Relaxed point defects in ScPd2Mg (Fm-3m)

Each is one defect in a periodic cell, named by the atoms that it adds and removes. Nearby atoms may have rearranged, and its site needn't be the most stable one. Unless it was free, the lattice is the bulk crystal's, which may come from another functional.

One Pd vacancy (Mg16Pd31Sc16), relaxed in r2SCAN:
63
Lattice="-6.4609 6.4609 -6.4609 6.4609 6.4609 -6.4609 6.4609 -6.4609 -6.4609" pbc="T T T"
Pd 4.856 4.856 -17.767
Mg 3.232 3.232 -16.152
Sc 6.455 3.226 -16.146
Sc 3.226 6.455 -16.146
Mg 6.451 6.451 -16.142
Pd 4.836 1.615 -14.527
Pd 1.615 4.836 -14.527
Pd 4.81 4.81 -14.502
Sc 0.043 0.043 -12.878
Sc 3.187 3.187 -12.878
Mg 6.461 3.232 -12.923
Mg 3.232 6.461 -12.923
Sc 6.455 6.455 -12.918
Pd 4.836 -1.605 -11.307
Pd 4.882 1.615 -11.306
Pd 8.076 1.615 -11.306
Pd 11.27 1.615 -11.306
Pd -1.605 4.836 -11.307
Pd 4.836 4.836 -11.306
Pd 1.615 4.882 -11.306
Pd 1.615 8.076 -11.306
Pd 1.615 11.27 -11.306
Mg 3.232 -3.23 -9.69
Sc 6.455 -3.224 -9.695
Sc 3.187 0.043 -9.735
Mg 6.461 -0.002 -9.69
Mg -3.23 3.232 -9.69
Sc 0.043 3.187 -9.735
Mg 3.24 3.24 -9.681
Sc 6.465 3.237 -9.685
Sc -3.224 6.455 -9.695
Mg -0.002 6.461 -9.69
Sc 3.237 6.465 -9.685
Mg 6.459 6.459 -9.691
Pd 4.856 -4.845 -8.066
Pd 1.615 -1.605 -8.086
Pd 4.81 -1.58 -8.111
Pd -1.605 1.615 -8.086
Pd 4.836 1.616 -8.086
Pd 8.076 1.615 -8.076
Pd -1.58 4.81 -8.111
Pd 1.616 4.836 -8.086
Pd -4.845 4.856 -8.066
Pd 1.615 8.076 -8.076
Pd 1.615 1.615 -8.04
Pd 4.881 4.881 -8.041
Sc 3.226 -3.224 -6.467
Mg 6.451 -3.22 -6.471
Mg 3.232 -0.002 -6.461
Sc 6.455 0.004 -6.467
Sc -3.224 3.226 -6.467
Mg -0.002 3.232 -6.461
Sc 3.237 3.237 -6.457
Mg 6.459 3.231 -6.463
Mg -3.22 6.451 -6.471
Sc 0.004 6.455 -6.467
Mg 3.231 6.459 -6.463
Pd 1.615 -1.615 -4.846
Pd -1.615 1.615 -4.846
Pd 1.615 1.615 -4.846
Pd 4.846 1.615 -4.846
Pd 1.615 4.846 -4.846
Pd 1.615 1.615 -1.652
